Relaxed structures: Pm-3m TmAu(110) on Fm-3m TaN(100)

6 cells of TmAu(110) on 11 of TaN(100), with [001] along [01-3]; the film is strained by +3.7% and −2.2% in the plane and −0.5% along its normal. The learned potential PET-MAD placed the film on the substrate, for up to three pairs of terminations. DFT then relaxed up to 6 Å on each side of the interface, with the rest of the substrate held and the rest of the film rigid, and the same atoms of each slab alone.

The interface (30 Au, 66 N, 66 Ta and 30 Tm atoms), relaxed in r2SCAN+rVV10:
192
Lattice="3.1032 6.2063 0 -12.4126 9.3095 0 0 0 38.4" pbc="T T F"
N -3.381 3.003 7.069
N -0.277 3.003 7.069
N -6.484 6.106 7.069
N -3.381 6.106 7.069
N -0.277 6.106 7.069
N 2.826 6.106 7.069
N -9.587 9.209 7.069
N -6.484 9.209 7.069
N -3.381 9.209 7.069
N -9.587 12.312 7.069
N -6.484 12.312 7.069
Ta -1.831 1.448 7.431
Ta -4.934 4.551 7.431
Ta -1.831 4.551 7.431
Ta 1.273 4.551 7.431
Ta -8.037 7.654 7.431
Ta -4.934 7.654 7.431
Ta -1.831 7.654 7.431
Ta -11.14 10.757 7.431
Ta -8.037 10.757 7.431
Ta -4.934 10.757 7.431
Ta -8.037 13.86 7.431
Ta -3.341 3.025 9.356
Ta -0.238 3.025 9.356
Ta -6.444 6.128 9.356
Ta -3.341 6.128 9.356
Ta -0.238 6.128 9.356
Ta 2.865 6.128 9.356
Ta -9.547 9.231 9.356
Ta -6.444 9.231 9.356
Ta -3.341 9.231 9.356
Ta -9.547 12.334 9.356
Ta -6.444 12.334 9.356
N -1.789 1.476 9.607
N -4.892 4.58 9.607
N -1.789 4.58 9.607
N 1.314 4.58 9.607
N -7.995 7.683 9.607
N -4.892 7.683 9.607
N -1.789 7.683 9.607
N -11.098 10.786 9.607
N -7.995 10.786 9.607
N -4.892 10.786 9.607
N -7.995 13.889 9.607
N -3.404 3.011 11.611
N -0.301 3.011 11.611
N -6.507 6.114 11.611
N -3.404 6.114 11.611
N -0.301 6.114 11.611
N 2.802 6.114 11.611
N -9.61 9.217 11.611
N -6.507 9.217 11.611
N -3.404 9.217 11.611
N -9.61 12.32 11.611
N -6.507 12.32 11.611
Ta -1.844 1.462 11.822
Ta -4.947 4.565 11.822
Ta -1.844 4.565 11.822
Ta 1.259 4.565 11.822
Ta -8.05 7.668 11.822
Ta -4.947 7.668 11.822
Ta -1.844 7.668 11.822
Ta -11.154 10.771 11.822
Ta -8.05 10.771 11.822
Ta -4.947 10.771 11.822
Ta -8.05 13.874 11.822
Ta 0.02 0.126 13.79
Ta -3.105 3.24 13.793
Ta -0.005 3.252 13.792
Ta -3.078 6.322 13.799
Ta -6.263 6.37 13.786
Ta -0.051 6.364 13.798
Ta -9.371 9.447 13.812
Ta -6.191 9.408 13.786
Ta -3.121 9.414 13.807
Ta -9.354 12.585 13.792
Ta -6.197 12.552 13.796
N -4.693 4.795 14.033
N -7.782 10.982 14.001
N -1.564 1.668 14.059
N -1.565 4.769 14.134
N 1.509 4.829 14.065
N -4.659 7.846 14.076
N -7.804 7.923 14.124
N -1.576 7.902 14.142
N -10.891 11.013 14.085
N -4.674 10.975 14.066
N -7.78 14.062 14.129
N 3.076 6.222 16.039
N -6.407 6.365 16.023
N -9.442 12.467 16.05
N -3.191 3.214 16.105
N -0.021 3.19 16.054
N -3.152 6.239 16.102
N -0.082 6.334 16.091
N -9.461 9.415 16.101
N -6.213 9.428 16.055
N -3.247 9.363 16.085
N -6.241 12.465 16.121
Ta -4.838 4.784 16.215
Ta -7.881 10.921 16.169
Ta -1.594 1.6 16.254
Ta 1.488 4.754 16.28
Ta -4.799 7.737 16.27
Ta -10.989 10.905 16.317
Ta -4.691 10.976 16.309
Ta -1.578 4.703 16.369
Ta -7.883 7.941 16.354
Ta -1.658 7.859 16.377
Ta -7.811 13.982 16.363
Ta -0.146 0.382 18.291
Ta -3.162 3.174 18.299
N -4.599 4.722 18.349
Ta -6.179 6.043 18.27
Ta -6.487 9.29 18.255
Ta -3.089 9.269 18.347
N -7.821 10.963 18.326
Ta -9.184 12.635 18.261
N -1.748 1.646 18.445
Ta -0.151 3.279 18.353
Ta -0.096 6.074 18.373
Ta -3.164 6.509 18.361
Ta -9.352 9.327 18.401
N -4.795 10.828 18.44
Ta -6.328 12.599 18.4
N 1.582 4.762 18.471
N -4.828 7.873 18.468
N -10.835 11.094 18.458
N -1.779 4.781 18.647
N -7.771 7.696 18.643
N -1.465 7.798 18.658
N -7.896 14.228 18.658
Tm -5.005 10.2 20.733
Tm -10.62 11.693 20.75
Tm -2.2 4.681 20.949
Tm -7.169 7.326 20.894
Tm -1.039 7.899 20.95
Tm -8.479 14.572 20.918
Au -0.997 1.897 21.047
Au -5.317 4.495 21.008
Au 0.682 5.356 21.161
Au -3.935 7.226 21.152
Au -8.873 9.523 21.241
Au -6.763 12.365 21.245
Au -5.992 8.565 23.254
Au -9.672 13.332 23.274
Au -3.186 3.196 23.41
Tm -0.133 3.624 23.425
Tm -3.117 8.949 23.424
Tm -4.756 5.841 23.48
Au -1.632 6.284 23.52
Tm 1.492 6.739 23.491
Au -10.877 10.405 23.534
Tm -7.829 10.946 23.51
Au -4.783 11.47 23.533
Tm -9.37 7.841 23.568
Au -0.848 2.149 25.91
Au -5.503 4.218 25.91
Tm -2.4 4.735 25.91
Au 0.703 5.253 25.91
Tm -7.054 6.804 25.91
Au -3.951 7.321 25.91
Tm -0.848 7.838 25.91
Tm -11.709 8.873 25.91
Au -8.606 9.39 25.91
Tm -5.503 9.907 25.91
Tm -10.158 11.976 25.91
Au -7.054 12.493 25.91
Tm -0.077 3.702 28.445
Tm -4.732 5.77 28.445
Tm 1.475 6.805 28.445
Tm -9.386 7.839 28.445
Tm -3.18 8.874 28.445
Tm -7.835 10.942 28.445
Au -3.181 3.184 28.588
Au -1.629 6.287 28.588
Au -6.284 8.356 28.588
Au -10.939 10.425 28.588
Au -4.733 11.459 28.588
Au -9.387 13.528 28.588
Au -0.856 2.155 30.824
Au -5.511 4.223 30.824
Au 0.696 5.258 30.824
Au -3.959 7.327 30.824
Au -8.614 9.395 30.824
Au -7.062 12.499 30.824
Tm -2.406 4.74 31.081
Tm -7.061 6.808 31.081
Tm -0.854 7.843 31.081
Tm -11.715 8.877 31.081
Tm -5.509 9.912 31.081
Tm -10.164 11.98 31.081

The slab of Fm-3m TaN(100) alone (66 N and 66 Ta atoms), relaxed in r2SCAN+rVV10:
132
Lattice="3.1032 6.2063 0 -12.4126 9.3095 0 0 0 25.6" pbc="T T F"
N -3.381 3.003 7.03
N -0.277 3.003 7.03
N -6.484 6.106 7.03
N -3.381 6.106 7.03
N -0.277 6.106 7.03
N 2.826 6.106 7.03
N -9.587 9.209 7.03
N -6.484 9.209 7.03
N -3.381 9.209 7.03
N -9.587 12.312 7.03
N -6.484 12.312 7.03
Ta -1.831 1.448 7.391
Ta -4.934 4.551 7.391
Ta -1.831 4.551 7.391
Ta 1.273 4.551 7.391
Ta -8.037 7.654 7.391
Ta -4.934 7.654 7.391
Ta -1.831 7.654 7.391
Ta -11.14 10.757 7.391
Ta -8.037 10.757 7.391
Ta -4.934 10.757 7.391
Ta -8.037 13.86 7.391
Ta -3.341 3.025 9.316
Ta -0.238 3.025 9.316
Ta -6.444 6.128 9.316
Ta -3.341 6.128 9.316
Ta -0.238 6.128 9.316
Ta 2.865 6.128 9.316
Ta -9.547 9.231 9.316
Ta -6.444 9.231 9.316
Ta -3.341 9.231 9.316
Ta -9.547 12.334 9.316
Ta -6.444 12.334 9.316
N -1.789 1.476 9.568
N -4.892 4.58 9.568
N -1.789 4.58 9.568
N 1.314 4.58 9.568
N -7.995 7.683 9.568
N -4.892 7.683 9.568
N -1.789 7.683 9.568
N -11.098 10.786 9.568
N -7.995 10.786 9.568
N -4.892 10.786 9.568
N -7.995 13.889 9.568
N -3.404 3.011 11.571
N -0.301 3.011 11.571
N -6.507 6.114 11.571
N -3.404 6.114 11.571
N -0.301 6.114 11.571
N 2.802 6.114 11.571
N -9.61 9.217 11.571
N -6.507 9.217 11.571
N -3.404 9.217 11.571
N -9.61 12.32 11.571
N -6.507 12.32 11.571
Ta -1.844 1.462 11.782
Ta -4.947 4.565 11.782
Ta -1.844 4.565 11.782
Ta 1.259 4.565 11.782
Ta -8.05 7.668 11.782
Ta -4.947 7.668 11.782
Ta -1.844 7.668 11.782
Ta -11.154 10.771 11.782
Ta -8.05 10.771 11.782
Ta -4.947 10.771 11.782
Ta -8.05 13.874 11.782
Ta 0.03 0.085 13.741
Ta -3.075 3.192 13.743
Ta 0.029 3.199 13.741
Ta -6.177 6.297 13.745
Ta -3.071 6.292 13.739
Ta 0.029 6.301 13.745
Ta -9.283 9.406 13.744
Ta -6.175 9.391 13.743
Ta -3.073 9.405 13.741
Ta -9.28 12.5 13.746
Ta -6.174 12.499 13.739
N -4.631 7.842 14.05
N -7.737 14.049 14.047
N -1.531 1.639 14.05
N -4.635 4.74 14.056
N -1.532 4.74 14.05
N 1.57 4.74 14.055
N -7.742 7.841 14.052
N -1.536 7.843 14.052
N -10.846 10.947 14.05
N -7.735 10.945 14.052
N -4.638 10.945 14.05
N -3.159 3.133 16.035
N -0.057 3.161 16.03
N -6.263 6.247 16.039
N -3.158 6.247 16.025
N 3.05 6.239 16.027
N -0.058 6.257 16.037
N -6.262 9.334 16.03
N -9.367 9.365 16.034
N -3.159 9.369 16.032
N -9.366 12.447 16.037
N -6.261 12.46 16.024
Ta -1.593 1.594 16.25
Ta -1.617 4.694 16.249
Ta -4.696 7.798 16.248
Ta -10.938 10.902 16.25
Ta -4.731 10.898 16.249
Ta -7.813 14.002 16.245
Ta -4.7 4.7 16.257
Ta 1.496 4.702 16.255
Ta -7.825 7.798 16.253
Ta -1.628 7.8 16.252
Ta -7.797 10.904 16.251
Ta -0.029 0.053 18.181
Ta -3.134 3.155 18.183
Ta -0.005 3.166 18.183
Ta -6.225 6.26 18.183
Ta -3.125 6.259 18.182
Ta -0.011 6.257 18.183
Ta -9.316 9.373 18.18
Ta -6.24 9.363 18.181
Ta -3.109 9.374 18.183
Ta -9.34 12.462 18.182
Ta -6.219 12.475 18.18
N -1.571 1.617 18.566
N -4.673 4.715 18.587
N -1.572 4.706 18.561
N 1.535 4.709 18.59
N -7.777 7.811 18.58
N -4.675 7.822 18.561
N -1.57 7.803 18.572
N -10.884 10.905 18.569
N -7.777 10.928 18.577
N -4.676 10.911 18.562
N -7.778 14.022 18.553

The strained slab of Pm-3m TmAu(110) alone (30 Au and 30 Tm atoms), relaxed in r2SCAN+rVV10:
60
Lattice="3.1032 6.2063 0 -12.4126 9.3095 0 0 0 24" pbc="T T F"
Tm -2.543 4.584 7.102
Tm -7.197 6.653 7.102
Tm -0.99 7.687 7.101
Tm -5.646 9.756 7.101
Tm -10.3 11.825 7.1
Tm -8.749 14.928 7.102
Au -0.991 1.999 7.25
Au 0.56 5.101 7.25
Au -4.095 7.171 7.25
Au -8.75 9.238 7.25
Au -2.543 10.273 7.25
Au -7.198 12.343 7.25
Au -3.32 3.032 9.511
Au -1.767 6.137 9.51
Au -6.422 8.205 9.511
Au -11.075 10.275 9.509
Au -4.872 11.307 9.509
Au -9.527 13.376 9.51
Tm -0.215 3.55 9.553
Tm -4.869 5.619 9.553
Tm 1.337 6.653 9.553
Tm -9.524 7.688 9.554
Tm -3.318 8.722 9.553
Tm -7.973 10.791 9.552
Au -0.988 1.998 11.992
Tm -2.539 4.584 11.992
Au 0.564 5.101 11.992
Tm -7.194 6.652 11.992
Au -4.091 7.17 11.992
Tm -0.988 7.687 11.992
Au -8.746 9.238 11.992
Tm -5.643 9.755 11.992
Au -2.539 10.273 11.992
Tm -10.297 11.824 11.992
Au -7.194 12.341 11.992
Tm -8.746 14.927 11.992
Tm -0.217 3.55 14.527
Tm -4.871 5.619 14.527
Tm 1.335 6.653 14.527
Tm -9.526 7.688 14.527
Tm -3.32 8.722 14.527
Tm -7.974 10.791 14.527
Au -3.321 3.032 14.67
Au -1.769 6.135 14.67
Au -6.424 8.204 14.67
Au -11.079 10.273 14.67
Au -4.872 11.307 14.67
Au -9.527 13.376 14.67
Au -0.996 2.003 16.906
Au 0.556 5.106 16.906
Au -4.099 7.175 16.906
Au -8.753 9.244 16.906
Au -2.547 10.278 16.906
Au -7.202 12.347 16.906
Tm -2.545 4.588 17.163
Tm -7.2 6.657 17.163
Tm -0.994 7.691 17.163
Tm -5.649 9.76 17.163
Tm -10.303 11.829 17.163
Tm -8.752 14.932 17.163
